Relaxed point defects in Mn2FeGe3 (Cmmm)

Each is one defect in a periodic cell, named by the atoms that it adds and removes. Nearby atoms may have rearranged, and its site needn't be the most stable one. Unless it was free, the lattice is the bulk crystal's, which may come from another functional.

One interstitial Be atom (BeFe12Ge36Mn24, net moment 76.9 μB), relaxed in r2SCAN with the lattice free:
73
Lattice="-5.0512 -8.6182 0.0005 -5.0703 8.6296 -0.001 -0.0007 0.0011 -12.2565" pbc="T T T"
Fe -5.064 -8.585 -12.23
Mn -6.325 -6.441 -12.235
Mn -3.812 -6.446 -12.245
Ge -5.069 -4.284 -12.237
Mn -6.328 -2.122 -12.244
Mn -3.816 -2.126 -12.231
Ge -7.607 0.032 -12.245
Fe -5.074 0.022 -12.24
Ge -2.542 0.028 -12.219
Ge -5.062 -7.17 -10.203
Ge -7.612 -2.871 -10.225
Ge -2.511 -2.876 -10.229
Ge -5.081 -1.391 -10.204
Ge -5.086 1.464 -10.222
Ge -7.597 2.928 -10.226
Ge -2.553 2.929 -10.224
Ge -5.093 7.209 -10.228
Ge -5.08 4.337 -8.338
Fe -5.062 -8.598 -8.177
Mn -3.797 -6.439 -8.155
Ge -5.07 -4.285 -8.161
Fe -2.542 -4.29 -8.174
Mn -8.867 -2.121 -8.178
Mn -6.342 -2.129 -8.156
Mn -3.803 -2.133 -8.176
Mn -1.277 -2.132 -8.166
Ge -7.605 0.032 -8.166
Fe -5.074 0.034 -8.166
Ge -2.542 0.029 -8.191
Mn -6.341 2.185 -8.165
Mn -3.81 2.18 -8.178
Mn -1.287 2.184 -8.165
Fe -2.549 4.337 -8.159
Ge -5.08 -7.199 -6.122
Ge -7.627 -2.85 -6.103
Ge -2.501 -2.851 -6.127
Ge -5.058 -1.396 -6.123
Ge -5.068 1.463 -6.105
Ge -7.592 2.94 -6.104
Ge -2.562 2.911 -6.11
Ge -5.124 7.215 -6.117
Mn -5.091 4.347 -5.71
Mn -3.807 -6.446 -4.095
Ge -5.045 -4.276 -4.089
Mn -6.326 -2.128 -4.097
Mn -3.749 -2.123 -4.093
Ge -7.627 0.012 -4.077
Fe -5.062 0.016 -4.088
Ge -2.547 0.03 -4.076
Fe -0.07 -0.012 -4.085
Mn -3.816 2.19 -4.05
Mn -1.286 2.174 -4.097
Fe -2.569 4.343 -4.066
Fe -7.531 4.388 -4.07
Be -6.33 6.467 -4.089
Mn -3.889 6.47 -4.051
Mn -6.331 2.192 -4.049
Ge -5.057 4.304 -3.159
Ge -5.079 -7.183 -2.041
Ge -7.556 -2.825 -2.035
Ge -2.547 -2.831 -2.023
Ge -5.056 -1.415 -2.043
Ge -5.069 1.383 -2.029
Ge -7.656 2.915 -2.036
Ge -2.494 2.886 -2.03
Ge -5.135 7.279 -2.022
Ge -5.081 4.337 -0.468
Fe -7.578 -4.28 -0.011
Fe -2.562 -4.29 -0.002
Mn -8.858 -2.113 -0.012
Mn -1.286 -2.123 -0.02
Mn -6.351 2.174 -0.014
Mn -3.802 2.174 -0.003
